Relaxed structures from a DFT study of a regular Si-Si bond near the interface of SiO2 on Si0.75Ge0.25(001) strained to Si

They can include metastable forms and reference structures, such as a clean host or a free molecule. Learned potentials proposed many of the starting structures, and made any amorphous part.

A reaction's end (Ge20H7O69Si113, charge +1), relaxed in r2SCAN:
209
Lattice="10.8886 0 0 0 10.8886 0 0.5327 0.1803 30.2467" pbc="T T T"
O 8.329 2.702 0.243
O 2.815 8.189 0.153
Si 4.393 4.11 0.633
Si 1.657 7.093 0.592
Si 3.933 9.311 0.632
Si 1.282 1.268 0.709
Si 9.136 9.095 0.745
Si 7.249 1.561 0.754
Si 9.446 3.772 0.827
Si 7.45 7.369 0.756
Si 2.811 5.411 1.847
Si 5.581 8.197 1.94
Si 2.827 0.033 1.971
Si 5.68 2.764 2.044
Si 8.324 5.517 1.959
Si 0.094 8.196 1.96
Si 8.289 10.845 2.089
Si 0.051 2.605 2.171
Si 4.217 1.398 3.32
Si 1.503 4.066 3.316
Si 4.205 6.77 3.256
Si 1.469 9.546 3.338
Si 7.001 4.144 3.388
Si 9.701 6.798 3.37
Si 6.853 9.545 3.404
Si 9.615 1.273 3.509
Si 2.872 8.167 4.648
Si 2.88 2.755 4.705
Ge 5.537 5.441 4.735
Si 8.3 8.181 4.703
Si 8.314 2.751 4.77
Ge 0.141 5.406 4.756
Ge 0.125 10.816 4.832
Ge 5.511 10.906 4.784
Ge 1.523 1.388 6.142
Si 4.197 4.073 6.149
Ge 1.54 6.829 6.123
Ge 6.948 6.833 6.137
Si 4.157 9.495 6.134
Ge 6.936 1.405 6.168
Si 9.665 4.053 6.173
Si 9.614 9.472 6.182
Si 0.132 2.718 7.549
Si 5.555 2.753 7.541
Si 2.875 5.442 7.532
Si 8.307 5.425 7.514
Si 5.548 8.188 7.52
Si 11.01 8.15 7.523
Si 2.848 10.868 7.525
Si 8.298 10.881 7.537
Si 4.192 1.377 8.862
Si 9.645 1.362 8.909
Si 1.521 4.063 8.883
Si 6.955 4.078 8.895
Si 4.21 6.825 8.904
Si 9.656 6.789 8.871
Si 1.484 9.508 8.882
Si 6.922 9.529 8.885
Si 8.301 8.159 10.213
Si 2.892 2.736 10.262
Si 8.308 2.739 10.285
Ge 5.579 5.434 10.286
Ge 11.01 5.401 10.255
Si 2.857 8.194 10.271
Ge 5.531 10.905 10.258
Ge 11.001 10.852 10.291
Si 9.602 9.465 11.643
Ge 1.545 1.365 11.668
Ge 6.898 1.407 11.694
Si 4.226 4.064 11.691
Si 9.665 4.064 11.689
Ge 1.517 6.782 11.665
Ge 6.984 6.828 11.692
Si 4.178 9.562 11.673
Si 11.058 2.727 13.028
Si 10.941 8.09 13.004
Si 5.567 8.234 12.994
Si 8.231 10.819 12.984
Si 2.919 5.43 13.065
Si 8.345 5.424 13.088
Si 2.872 10.9 13.122
Si 5.55 2.778 13.155
Si 9.618 1.31 14.224
Si 1.433 9.422 14.296
Si 1.567 4.051 14.411
Si 4.271 6.889 14.367
Si 6.89 9.521 14.433
Si 6.986 4.136 14.499
Si 9.655 6.781 14.502
Si 4.204 1.407 14.551
Si 10.867 10.727 15.523
Si 8.376 2.641 15.7
Si 2.807 8.155 15.704
Ge 11.113 5.408 15.834
Ge 5.766 5.736 15.833
Si 8.246 8.167 15.811
Si 3.063 2.971 15.93
Ge 5.589 10.911 15.911
O 1.018 0.797 16.388
Si 10.05 3.637 17.007
Si 9.397 9.726 17.031
Si 4.229 4.598 17.091
Si 1.838 6.569 17.14
Si 3.953 9.618 17.094
Si 7.31 1.153 17.153
Si 0.819 2.05 17.363
O 2.332 2.588 17.442
Ge 6.898 7.177 17.511
O 8.403 10.902 17.641
O 3.04 5.587 17.671
H 3.025 10.55 17.797
O 5.05 3.962 18.347
H 9.696 3.938 18.41
O 10.142 9.085 18.378
O 6.861 2.016 18.466
O 1.13 7.213 18.461
H 0.356 0.126 18.571
Si 5.326 8.587 18.62
O 0.352 1.079 18.798
Si 6.366 3.419 19.107
O 7.588 4.498 19.132
O 9.568 6.527 19.163
Si 10.663 7.73 19.156
Si 8.001 6.067 19.383
O 5.943 9.883 19.449
O 4.743 7.571 19.778
Si 10.936 1.295 20.487
O 5.904 3.134 20.613
O 11.063 8.211 20.65
O 0.753 2.695 20.718
O 9.358 1.274 20.79
Si 5.64 10.457 20.939
O 4.641 0.836 20.983
O 7.755 6.336 20.977
O 0.719 10.83 21.038
O 3.304 3.054 21.178
Si 4.743 2.389 21.446
Si 4.574 7.718 21.389
O 7.038 10.977 21.541
O 1.614 5.052 21.563
Si 1.829 3.443 21.704
Si 10.925 9.465 21.654
O 3.044 7.35 21.759
O 4.961 9.248 21.785
O 9.343 9.767 21.834
Si 8.578 0.303 21.876
O 5.524 6.702 22.195
Si 7.016 6.128 22.418
Si 2.33 6.132 22.546
O 6.981 4.569 22.876
O 5.199 2.554 22.988
O 0.757 9.192 23.05
O 1.474 2.85 23.158
O 8.732 0.981 23.314
O 3.451 5.271 23.331
O 1.305 6.712 23.64
O 7.704 6.985 23.603
Si 6.189 3.522 23.842
H 1.876 3.21 23.958
Si 0.645 8.069 24.215
O 9.999 7.763 24.505
O 7.181 2.573 24.69
Si 8.058 1.216 24.766
O 5.312 4.384 24.89
Si 3.883 5.127 24.879
Si 8.564 7.226 24.957
O 7.152 10.802 25.14
O 2.708 4.191 25.501
O 1.359 8.604 25.535
O 3.992 6.577 25.566
O 9.283 1.433 25.79
O 8.708 5.817 25.753
O 7.932 8.374 25.914
O 5.412 8.822 25.935
H 2.813 10.6 26.085
Si 6.85 9.558 26.154
O 0.734 2.684 26.369
Si 4.518 7.662 26.656
Si 2.136 9.445 26.683
Si 2.009 3.57 26.825
Si 10.139 2.241 26.894
O 9.348 3.621 27.227
Si 8.956 5.199 27.234
O 3.239 8.413 27.308
O 3.098 2.633 27.557
O 5.272 4.16 27.646
O 6.896 10.193 27.645
O 1.603 4.799 27.78
O 5.388 6.837 27.751
O 1.077 9.973 27.785
O 10.166 6.047 27.93
O 5.347 1.456 27.969
O 10.348 1.207 28.127
O 7.587 5.367 28.064
Si 4.546 2.831 28.246
Si 6.003 5.45 28.33
Si 6.135 0.246 28.721
Si 0.571 5.542 28.777
Si 11.009 10.774 28.815
O 9.897 9.75 29.411
O 1.384 6.737 29.5
O 5.091 10.206 29.54
H 7.697 7.321 29.567
O 7.213 0.949 29.69
O 4.393 3.13 29.833
O 10.917 4.457 29.836
O 5.746 5.373 29.934
H 2.331 2.381 29.951
O 0.946 0.328 30.127

A reaction's end (Ge20H7O69Si113, charge +1), relaxed in r2SCAN:
209
Lattice="10.8886 0 0 0 10.8886 0 0.5327 0.1803 30.2467" pbc="T T T"
O 2.819 8.199 0.15
O 8.332 2.711 0.245
Si 4.409 4.116 0.631
Si 1.661 7.103 0.587
Si 3.939 9.321 0.622
Si 1.286 1.282 0.704
Si 9.145 9.104 0.74
Si 7.255 1.567 0.756
Si 9.448 3.781 0.827
Si 7.457 7.378 0.75
Si 2.818 5.418 1.837
Si 5.586 8.205 1.931
Si 2.831 0.042 1.962
Si 5.689 2.771 2.047
Si 8.326 5.526 1.958
Si 0.1 8.205 1.957
Si 8.298 10.851 2.088
Si 0.054 2.613 2.17
Si 4.21 6.777 3.247
Si 4.221 1.405 3.315
Si 1.509 4.074 3.309
Si 1.476 9.555 3.332
Si 7.006 4.152 3.387
Si 9.706 6.807 3.365
Si 6.857 9.552 3.397
Si 9.622 1.279 3.509
Si 2.877 8.174 4.64
Si 2.884 2.762 4.698
Ge 0.146 5.412 4.747
Ge 5.54 5.448 4.731
Si 8.303 8.188 4.697
Si 8.319 2.757 4.767
Ge 0.132 10.821 4.831
Ge 5.514 10.911 4.776
Ge 1.53 1.395 6.138
Si 4.198 4.08 6.143
Ge 1.542 6.835 6.114
Ge 6.951 6.84 6.132
Si 4.161 9.5 6.126
Ge 6.937 1.41 6.161
Si 9.67 4.06 6.166
Si 9.616 9.477 6.178
Si 0.134 2.724 7.541
Si 5.557 2.757 7.535
Si 2.875 5.448 7.525
Si 8.31 5.43 7.507
Si 5.55 8.194 7.513
Si 11.011 8.153 7.516
Si 2.856 10.874 7.519
Si 8.297 10.886 7.531
Si 4.2 1.379 8.86
Si 9.644 1.369 8.9
Si 1.52 4.068 8.876
Si 6.957 4.083 8.885
Si 4.21 6.831 8.893
Si 9.658 6.792 8.867
Si 1.485 9.514 8.87
Si 6.922 9.534 8.88
Si 2.891 2.738 10.25
Si 8.299 8.161 10.205
Si 8.308 2.745 10.277
Ge 5.579 5.439 10.271
Ge 11.008 5.4 10.253
Si 2.855 8.201 10.257
Ge 5.54 10.91 10.265
Ge 11 10.857 10.276
Si 9.604 9.47 11.628
Ge 1.539 1.37 11.655
Ge 6.915 1.412 11.702
Si 4.227 4.065 11.67
Si 9.658 4.066 11.688
Ge 1.521 6.786 11.652
Ge 6.98 6.83 11.681
Si 4.171 9.564 11.666
Si 11.059 2.73 13.023
Si 2.925 5.433 13.043
Si 10.929 8.084 12.984
Si 5.562 8.238 12.981
Si 8.257 10.82 12.994
Si 5.545 2.785 13.14
Si 8.334 5.427 13.083
Si 2.862 10.908 13.113
Si 9.639 1.319 14.256
Si 1.425 9.411 14.277
Si 1.561 4.072 14.386
Si 4.275 6.882 14.352
Si 6.885 9.526 14.414
Si 4.192 1.423 14.536
Si 6.97 4.138 14.493
Si 9.638 6.795 14.491
Si 10.822 10.654 15.539
Si 8.345 2.634 15.694
Si 2.794 8.131 15.682
Ge 11.098 5.418 15.803
Ge 5.762 5.742 15.84
Si 8.235 8.188 15.801
Si 3.041 2.997 15.908
Ge 5.586 10.923 15.884
O 1.105 0.723 16.436
H 1.889 0.225 16.782
Si 10.043 3.631 16.938
Si 3.984 9.579 17.046
Si 4.214 4.604 17.087
Si 1.811 6.563 17.134
Si 9.368 9.71 17.096
Si 7.288 1.148 17.165
O 2.311 2.567 17.397
Si 0.776 2.068 17.495
Ge 6.913 7.172 17.517
O 3.018 5.585 17.658
H 3.021 10.53 17.724
O 8.364 10.891 17.653
H 9.695 3.934 18.343
O 5.019 3.956 18.34
O 1.106 7.212 18.446
O 10.006 8.96 18.401
O 6.805 1.999 18.465
Si 5.327 8.573 18.635
O 11.192 1.257 18.793
Si 6.323 3.403 19.116
O 7.557 4.468 19.124
O 9.585 6.413 19.172
Si 10.629 7.666 19.176
Si 8.006 6.021 19.389
O 5.908 9.881 19.452
O 4.731 7.549 19.768
Si 10.912 1.261 20.398
O 5.85 3.132 20.616
O 9.324 1.206 20.737
O 11.026 8.146 20.662
O 0.677 2.628 20.912
O 4.636 0.819 21.011
O 7.745 6.32 20.969
Si 5.625 10.435 20.962
O 0.692 10.784 20.964
O 3.26 3.008 21.229
Si 4.552 7.687 21.386
Si 4.712 2.372 21.476
O 1.583 4.993 21.643
Si 10.922 9.448 21.621
O 7.031 10.917 21.563
O 3.029 7.291 21.737
Si 1.791 3.377 21.811
O 4.925 9.219 21.779
Si 8.582 0.271 21.857
O 9.341 9.73 21.858
O 5.523 6.688 22.188
Si 7.016 6.119 22.417
Si 2.323 6.095 22.572
O 6.986 4.561 22.871
O 5.205 2.547 23.006
O 0.781 9.175 23.012
O 8.729 0.98 23.287
O 1.544 2.834 23.305
O 3.473 5.267 23.351
O 7.709 6.982 23.594
O 1.331 6.71 23.677
Si 6.204 3.516 23.847
H 1.979 3.244 24.062
Si 0.658 8.083 24.199
O 10.009 7.775 24.49
Si 8.082 1.216 24.745
O 7.202 2.574 24.691
O 5.341 4.388 24.901
Si 3.914 5.133 24.894
Si 8.578 7.232 24.941
O 7.176 10.807 25.143
O 2.745 4.205 25.537
O 1.358 8.645 25.519
O 4.026 6.587 25.571
O 8.725 5.823 25.74
O 9.314 1.438 25.764
O 7.942 8.372 25.907
O 5.425 8.841 25.948
H 2.83 10.622 26.095
Si 6.87 9.565 26.152
O 0.751 2.699 26.387
Si 4.53 7.678 26.661
Si 2.143 9.463 26.673
Si 2.028 3.576 26.845
Si 10.15 2.248 26.88
O 9.35 3.623 27.215
Si 8.964 5.202 27.219
O 3.239 8.421 27.299
O 3.109 2.63 27.578
O 6.922 10.197 27.648
O 5.275 4.173 27.651
O 1.625 4.803 27.805
O 5.393 6.854 27.768
O 1.087 9.984 27.785
O 10.176 6.046 27.921
O 5.372 1.466 27.965
O 10.345 1.213 28.118
O 7.595 5.377 28.051
Si 4.563 2.835 28.249
Si 6.014 5.463 28.329
Si 6.151 0.251 28.715
Si 0.576 5.55 28.778
Si 11.014 10.786 28.806
O 9.906 9.76 29.409
O 1.378 6.753 29.502
O 5.098 10.214 29.531
H 7.708 7.326 29.562
O 7.221 0.948 29.699
O 4.418 3.127 29.839
O 10.919 4.472 29.843
O 5.766 5.377 29.937
H 2.341 2.404 29.958
O 0.949 0.348 30.12

A reaction's end (Ge20H7O69Si113, charge +1), relaxed in r2SCAN:
209
Lattice="10.8886 0 0 0 10.8886 0 0.5327 0.1803 30.2467" pbc="T T T"
O 2.826 8.211 0.139
O 8.341 2.721 0.239
Si 4.413 4.132 0.625
Si 1.666 7.118 0.582
Si 3.95 9.331 0.61
Si 1.289 1.301 0.7
Si 7.262 1.577 0.748
Si 9.154 9.115 0.737
Si 9.452 3.792 0.829
Si 7.463 7.39 0.75
Si 2.82 5.43 1.835
Si 5.59 8.217 1.931
Si 2.838 0.055 1.951
Si 5.695 2.785 2.039
Si 8.331 5.538 1.959
Si 0.107 8.217 1.958
Si 8.301 10.863 2.084
Si 0.057 2.624 2.173
Si 4.212 6.79 3.247
Si 4.224 1.42 3.309
Si 1.51 4.089 3.31
Si 1.482 9.571 3.33
Si 7.01 4.164 3.388
Si 9.71 6.821 3.367
Si 6.861 9.566 3.397
Si 9.621 1.291 3.51
Si 2.88 8.188 4.642
Si 2.886 2.776 4.698
Ge 5.541 5.461 4.732
Si 8.306 8.203 4.7
Ge 5.516 0.038 4.776
Si 8.32 2.771 4.771
Ge 0.148 5.427 4.752
Ge 0.134 10.835 4.829
Ge 1.528 1.411 6.139
Si 4.199 4.094 6.147
Ge 1.544 6.851 6.119
Ge 6.951 6.855 6.134
Si 4.162 9.517 6.129
Ge 6.937 1.426 6.166
Si 9.67 4.075 6.171
Si 9.618 9.493 6.181
Si 0.135 2.741 7.548
Si 5.555 2.773 7.541
Si 8.309 5.445 7.511
Si 2.876 5.463 7.531
Si 5.55 8.209 7.517
Si 11.011 8.168 7.523
Si 2.851 10.889 7.521
Si 8.3 10.903 7.537
Si 4.189 1.397 8.863
Si 9.645 1.388 8.91
Si 1.52 4.085 8.886
Si 6.954 4.1 8.892
Si 4.21 6.847 8.902
Si 9.657 6.805 8.873
Si 1.485 9.53 8.88
Si 6.922 9.55 8.884
Si 8.3 8.177 10.21
Si 2.888 2.756 10.264
Si 8.307 2.766 10.286
Ge 11.008 5.417 10.265
Ge 5.575 5.453 10.285
Si 2.854 8.215 10.27
Ge 5.528 10.924 10.259
Ge 11.002 10.875 10.288
Si 9.601 9.485 11.636
Ge 1.537 1.388 11.675
Ge 6.893 1.433 11.69
Si 4.221 4.084 11.691
Si 9.66 4.083 11.705
Ge 1.516 6.804 11.67
Ge 6.98 6.848 11.689
Si 4.17 9.584 11.677
Si 11.046 2.736 13.048
Si 10.936 8.117 13.004
Si 5.554 8.247 12.991
Si 8.227 10.839 12.971
Si 2.911 5.445 13.069
Si 8.338 5.456 13.097
Si 2.864 10.923 13.131
Si 5.543 2.796 13.155
Si 9.602 1.301 14.243
Si 1.427 9.44 14.306
Si 1.554 4.071 14.416
Si 4.267 6.902 14.37
Si 6.887 9.545 14.414
Si 6.974 4.156 14.497
Si 9.651 6.822 14.509
Si 4.186 1.444 14.56
Si 10.912 10.779 15.569
Si 8.398 2.688 15.694
Si 2.803 8.173 15.701
Ge 11.089 5.425 15.829
Ge 5.766 5.754 15.841
Si 8.238 8.225 15.819
Ge 5.56 10.898 15.895
Si 3.025 2.989 15.953
O 1.072 0.901 16.311
Si 10.088 3.632 17.013
Si 7.211 1.261 17.099
Si 4.2 4.625 17.083
Si 1.812 6.593 17.128
Si 3.943 9.618 17.115
Si 9.49 9.699 17.07
Si 0.823 2.014 17.464
O 2.329 2.627 17.462
Ge 6.923 7.178 17.52
O 3.024 5.626 17.661
H 3.026 10.563 17.811
O 8.401 10.968 17.791
O 5.012 3.994 18.346
H 9.629 3.981 18.37
O 1.097 7.247 18.439
O 6.802 2.034 18.469
O 9.99 8.994 18.458
Si 5.322 8.558 18.624
H 8.63 0.313 18.72
O 11.214 1.189 18.775
Si 6.293 3.437 19.137
O 7.533 4.486 19.186
O 9.583 6.43 19.189
Si 10.634 7.672 19.199
Si 8.002 6.042 19.405
O 5.942 9.842 19.469
O 4.725 7.524 19.752
Si 10.921 1.195 20.363
O 9.29 1.031 20.592
O 5.793 3.116 20.616
O 11.039 8.127 20.689
O 0.591 2.574 20.948
O 4.653 0.779 21.026
O 7.75 6.36 20.986
Si 5.619 10.382 20.976
O 0.704 10.755 21.005
O 3.199 2.911 21.252
Si 4.527 7.644 21.365
Si 4.678 2.334 21.486
O 1.558 4.934 21.646
O 7.035 10.827 21.591
O 3.005 7.231 21.706
Si 10.951 9.414 21.669
Si 8.586 0.207 21.848
Si 1.735 3.316 21.827
O 4.887 9.177 21.775
O 9.37 9.686 21.93
O 5.499 6.651 22.172
Si 6.999 6.113 22.415
Si 2.315 6.039 22.56
O 6.985 4.544 22.84
O 5.19 2.532 23.007
O 0.825 9.135 23.048
O 8.752 1.028 23.213
O 1.486 2.802 23.33
O 3.476 5.22 23.332
O 7.654 6.969 23.618
O 1.343 6.656 23.682
Si 6.205 3.505 23.826
H 1.944 3.212 24.073
Si 0.657 8.018 24.212
O 9.996 7.711 24.427
Si 8.12 1.225 24.695
O 7.215 2.564 24.659
O 5.356 4.381 24.888
Si 3.929 5.128 24.876
Si 8.568 7.212 24.936
O 7.241 10.796 25.093
O 2.761 4.219 25.544
O 4.056 6.598 25.521
O 1.306 8.548 25.571
O 9.36 1.456 25.699
O 8.712 5.808 25.742
O 7.981 8.376 25.905
O 5.463 8.847 25.912
H 2.772 10.57 25.997
Si 6.908 9.574 26.125
O 0.769 2.715 26.384
Si 4.564 7.683 26.62
Si 2.132 9.426 26.655
Si 10.168 2.246 26.852
Si 2.045 3.588 26.85
O 9.351 3.608 27.203
Si 8.97 5.189 27.219
O 3.275 8.425 27.263
O 3.121 2.632 27.576
O 5.286 4.176 27.641
O 6.94 10.224 27.613
O 5.423 6.854 27.725
O 1.646 4.81 27.816
O 1.119 9.975 27.79
O 10.188 6.035 27.903
O 5.381 1.471 27.959
O 10.348 1.19 28.072
O 7.61 5.365 28.065
Si 4.575 2.841 28.246
Si 6.024 5.467 28.318
Si 6.169 0.256 28.701
Si 0.586 5.557 28.777
Si 11.029 10.785 28.792
O 9.924 9.762 29.404
O 1.377 6.769 29.497
O 5.125 10.207 29.515
H 7.712 7.338 29.562
O 7.236 0.955 29.686
O 4.432 3.136 29.834
O 10.925 4.484 29.844
O 5.754 5.399 29.922
H 2.347 2.435 29.968
O 0.952 0.38 30.099

A reaction's end (Ge20H7O69Si113, charge +1), relaxed in r2SCAN:
209
Lattice="10.8886 0 0 0 10.8886 0 0.5327 0.1803 30.2467" pbc="T T T"
O 2.826 8.203 0.149
O 8.339 2.715 0.242
Si 4.412 4.121 0.624
Si 1.667 7.108 0.585
Si 3.948 9.325 0.62
Si 1.29 1.285 0.699
Si 7.261 1.57 0.75
Si 9.152 9.106 0.739
Si 9.453 3.785 0.829
Si 7.461 7.382 0.75
Si 2.823 5.422 1.836
Si 5.592 8.21 1.934
Si 2.839 0.048 1.958
Si 5.694 2.776 2.041
Si 8.332 5.531 1.958
Si 0.107 8.209 1.957
Si 8.303 10.856 2.085
Si 0.059 2.615 2.17
Si 4.213 6.783 3.248
Si 4.226 1.413 3.313
Si 1.512 4.08 3.308
Si 1.482 9.563 3.33
Si 7.01 4.158 3.385
Si 9.71 6.814 3.366
Si 6.862 9.559 3.397
Si 9.623 1.285 3.508
Si 2.882 8.183 4.641
Si 2.888 2.771 4.698
Ge 0.15 5.42 4.749
Ge 5.544 5.455 4.73
Si 8.308 8.197 4.699
Ge 5.518 0.032 4.776
Si 8.322 2.766 4.768
Ge 0.137 10.829 4.827
Ge 1.53 1.406 6.136
Si 4.201 4.09 6.145
Ge 1.546 6.846 6.116
Ge 6.954 6.849 6.132
Si 4.164 9.511 6.128
Ge 6.939 1.421 6.163
Si 9.672 4.07 6.168
Si 9.622 9.488 6.178
Si 0.138 2.737 7.544
Si 5.558 2.77 7.538
Si 8.311 5.44 7.51
Si 2.88 5.461 7.527
Si 5.554 8.204 7.514
Si 11.014 8.164 7.52
Si 2.854 10.885 7.518
Si 8.307 10.9 7.53
Si 4.192 1.395 8.858
Si 9.646 1.387 8.905
Si 1.524 4.083 8.879
Si 6.957 4.096 8.891
Si 4.215 6.843 8.899
Si 9.659 6.803 8.87
Si 1.488 9.526 8.875
Si 6.933 9.546 8.874
Si 8.301 8.173 10.209
Ge 5.544 10.924 10.242
Si 2.893 2.759 10.259
Si 8.309 2.762 10.285
Ge 11.012 5.415 10.257
Ge 5.579 5.451 10.283
Si 2.859 8.213 10.265
Ge 11.004 10.874 10.279
Si 9.605 9.488 11.629
Ge 1.537 1.39 11.662
Ge 6.891 1.431 11.689
Si 4.225 4.085 11.692
Si 9.659 4.088 11.699
Ge 1.523 6.797 11.661
Ge 6.983 6.844 11.69
Si 4.195 9.58 11.655
Si 11.053 2.748 13.038
Si 10.941 8.114 12.989
Si 5.558 8.241 12.995
Si 8.215 10.823 12.967
Si 2.913 5.444 13.072
Si 8.338 5.454 13.102
Si 2.911 10.946 13.09
Si 5.547 2.8 13.159
Si 9.54 1.356 14.217
Si 1.513 9.412 14.233
Si 1.56 4.073 14.425
Si 4.268 6.897 14.38
Si 6.868 9.549 14.426
Si 6.975 4.156 14.511
Si 9.672 6.813 14.505
Si 4.193 1.453 14.568
Si 11.067 10.914 15.317
Si 8.364 2.685 15.737
Si 2.817 8.175 15.719
Ge 11.09 5.419 15.836
Si 8.226 8.189 15.79
Ge 5.752 5.741 15.859
Ge 5.566 10.926 15.905
Si 3.027 2.998 15.972
O 1.097 0.965 16.245
H 10.514 10.095 16.593
Si 10.078 3.633 17.016
Si 4.182 4.636 17.125
Si 1.786 6.61 17.137
Si 3.959 9.628 17.116
Si 7.256 1.191 17.152
Si 9.174 9.608 17.297
Si 0.812 2.023 17.462
O 2.321 2.634 17.475
Ge 6.924 7.156 17.533
O 3.001 5.65 17.678
O 8.361 10.948 17.671
H 3.026 10.557 17.813
O 6.742 2.024 18.449
O 4.986 4.022 18.398
H 9.641 3.98 18.378
O 1.042 7.294 18.418
Si 5.331 8.563 18.636
O 9.818 8.914 18.599
O 11.207 1.148 18.73
Si 6.283 3.416 19.141
O 7.532 4.459 19.163
O 9.6 6.346 19.241
Si 10.6 7.626 19.263
Si 8.005 5.999 19.421
O 5.944 9.851 19.466
O 4.745 7.527 19.766
Si 10.938 1.2 20.334
O 5.834 3.108 20.639
O 9.349 1.148 20.701
O 11.048 8.094 20.734
O 0.694 2.582 20.834
O 4.659 0.782 21.034
O 7.732 6.326 20.991
Si 5.65 10.401 20.976
O 0.72 10.741 20.952
O 3.255 2.956 21.262
Si 4.55 7.659 21.382
Si 4.71 2.333 21.502
O 1.583 4.96 21.607
O 7.059 10.874 21.574
O 3.022 7.263 21.717
Si 10.956 9.43 21.658
Si 1.766 3.339 21.777
O 4.937 9.185 21.784
Si 8.611 0.254 21.855
O 9.379 9.717 21.905
O 5.502 6.651 22.196
Si 6.999 6.102 22.434
Si 2.315 6.062 22.546
O 6.987 4.54 22.875
O 5.212 2.513 23.028
O 0.821 9.173 23.05
O 8.739 1.006 23.267
O 1.457 2.819 23.27
O 3.461 5.238 23.336
O 1.32 6.676 23.65
O 7.673 6.969 23.618
Si 6.205 3.498 23.856
H 1.895 3.219 24.029
Si 0.658 8.044 24.2
O 9.999 7.748 24.446
Si 8.099 1.215 24.733
O 7.209 2.568 24.706
O 5.335 4.378 24.897
Si 3.909 5.126 24.878
Si 8.576 7.22 24.941
O 7.204 10.795 25.126
O 2.739 4.208 25.533
O 4.031 6.587 25.544
O 1.332 8.554 25.556
O 8.732 5.813 25.742
O 9.332 1.433 25.752
O 7.966 8.368 25.915
O 5.446 8.833 25.928
H 2.788 10.575 26.024
Si 6.889 9.561 26.142
O 0.76 2.697 26.384
Si 4.546 7.671 26.637
Si 2.134 9.427 26.659
Si 2.035 3.575 26.843
Si 10.16 2.241 26.874
O 9.357 3.613 27.217
Si 8.974 5.193 27.221
O 3.262 8.42 27.285
O 3.119 2.628 27.57
O 5.29 4.165 27.646
O 6.928 10.199 27.636
O 5.407 6.844 27.742
O 1.636 4.798 27.811
O 1.103 9.973 27.783
O 10.186 6.039 27.918
O 5.376 1.461 27.964
O 10.357 1.203 28.109
O 7.607 5.371 28.057
Si 4.571 2.833 28.245
Si 6.023 5.459 28.32
Si 6.162 0.248 28.709
Si 0.586 5.549 28.778
Si 11.028 10.779 28.8
O 9.918 9.756 29.407
O 1.386 6.757 29.499
O 5.114 10.209 29.529
H 7.71 7.33 29.562
O 7.232 0.949 29.691
O 4.422 3.129 29.834
O 10.929 4.477 29.849
O 5.763 5.384 29.927
H 2.342 2.411 29.955
O 0.961 0.346 30.113
